Relaxed crystal structures

BaMn3O4 (Ama2), relaxed in r2SCAN+U:
{"group": "Ama2", "cell": {"a": 9.107, "b": 9.723, "c": 5.59}, "sites": [["Ba", "4a", 0, 0, 0.705], ["Mn", "4b", 0.25, 0.347, 0.6845], ["Mn", "8c", 0.1047, 0.1916, 0.1657], ["O", "8c", 0.0808, 0.2486, 0.5129], ["O", "4b", 0.25, 0.3468, 1.0491], ["O", "4b", 0.25, 0.0458, 1.0592]]}

Mn9O10 (P2), relaxed in r2SCAN+U:
{"group": "P2", "cell": {"a": 6.675, "b": 5.044, "c": 7.63, "beta": 95.59}, "sites": [["Mn", "2e", 0.2978, 0.495, 0.0977], ["Mn", "2e", 0.9008, 0.5, 0.3007], ["Mn", "1d", 0.5, 0.4957, 0.5], ["Mn", "2e", 0.3943, -0.0022, 0.8033], ["Mn", "2e", 0.1987, 0.997, 0.3958], ["O", "2e", 0.2413, 0.2898, 0.8987], ["O", "2e", 0.1371, 0.7055, 0.2251], ["O", "2e", 0.3908, 0.2519, 0.2899], ["O", "2e", 0.6967, 0.7517, 0.3964], ["O", "1c", 0.5, 0.7395, 0], ["O", "1b", 0, 0.2449, 0.5]]}

Mn7Fe2O10 (P2), relaxed in r2SCAN+U:
{"group": "P2", "cell": {"a": 7.463, "b": 4.768, "c": 7.274, "beta": 88.9}, "sites": [["Fe", "2e", 0.3053, 0.495, 0.1009], ["Mn", "2e", 0.9118, 0.5002, 0.2891], ["Mn", "1d", 0.5, 0.5002, 0.5], ["Mn", "2e", 0.3882, 0.0007, 0.8063], ["Mn", "2e", 0.2021, 1, 0.401], ["O", "2e", 0.2255, 0.2936, 0.9035], ["O", "2e", 0.1295, 0.7101, 0.2141], ["O", "2e", 0.4045, 0.2557, 0.2894], ["O", "2e", 0.7019, 0.7504, 0.3956], ["O", "1c", 0.5, 0.7356, 0], ["O", "1b", 0, 0.247, 0.5]]}

Ba3Mn5O8 (P1), relaxed in r2SCAN+U:
{"group": "P1", "cell": {"a": 7.215, "b": 6.277, "c": 5.814, "alpha": 90.48, "beta": 91.16, "gamma": 93.41}, "sites": [["Ba", "1a", 0.505, 0.811, 0.96], ["Ba", "1a", 0.8765, 0.0807, 0.4725], ["Ba", "1a", 0.1986, 0.3011, 0.9697], ["Mn", "1a", 0.959, 0.7601, 0.9798], ["Mn", "1a", 0.4047, 0.1163, 0.4647], ["Mn", "1a", 0.7049, 0.3064, 0.9653], ["Mn", "1a", 0.1907, 0.6278, 0.4773], ["Mn", "1a", 0.678, 0.5769, 0.4581], ["O", "1a", 0.1858, 0.6813, 0.8215], ["O", "1a", 0.7547, 0.5803, 0.7974], ["O", "1a", 0.1846, 0.2974, 0.4344], ["O", "1a", 0.6071, 0.2975, 0.2894], ["O", "1a", 0.889, 0.0705, 0.9518], ["O", "1a", 0.4578, 0.7902, 0.4183], ["O", "1a", 0.4882, 0.1703, 0.7878], ["O", "1a", -0.0639, 0.6982, 0.3255]]}

BaMn3O4 (P21/m), relaxed in r2SCAN+U:
{"group": "P2_1/m", "cell": {"a": 5.682, "b": 7.298, "c": 5.903, "beta": 80.01}, "sites": [["Ba", "2e", 0.3827, 0.25, 0.7199], ["Mn", "2e", 0.2971, 0.75, 0.8063], ["Mn", "4f", 0.8553, 0.9881, 0.726], ["O", "4f", 0.213, 0.9532, 0.6025], ["O", "2e", 0.6681, 0.75, 0.8036], ["O", "2e", 0.8373, 0.25, 0.8572]]}

BaMn3O4 (C2/m), relaxed in r2SCAN+U:
{"group": "C2/m", "cell": {"a": 11.483, "b": 7.445, "c": 5.935, "beta": 82.16}, "sites": [["Ba", "4i", 0.6532, 0, 0.2709], ["Mn", "4i", 0.1751, 0, 0.2882], ["Mn", "8j", 0.9183, 0.2288, 0.2021], ["O", "8j", 0.0996, 0.2023, 0.1326], ["O", "4i", 0.3677, 0, 0.265], ["O", "4i", 0.8629, 0, 0.3677]]}

BaMn3O4 (P21), relaxed in r2SCAN+U:
{"group": "P2_1", "cell": {"a": 5.885, "b": 7.352, "c": 5.937, "beta": 80.16}, "sites": [["Ba", "2a", 0.3769, 0.5, 0.6811], ["Mn", "2a", 0.3073, 0.9835, 0.8486], ["Mn", "2a", 0.8522, 0.2445, 0.7039], ["Mn", "2a", 0.8598, 0.7739, 0.8259], ["O", "2a", 0.152, 0.2259, 0.8215], ["O", "2a", 0.1839, 0.8038, 0.6384], ["O", "2a", 0.6662, 1.0012, 0.7747], ["O", "2a", 0.769, 0.5039, 0.808]]}
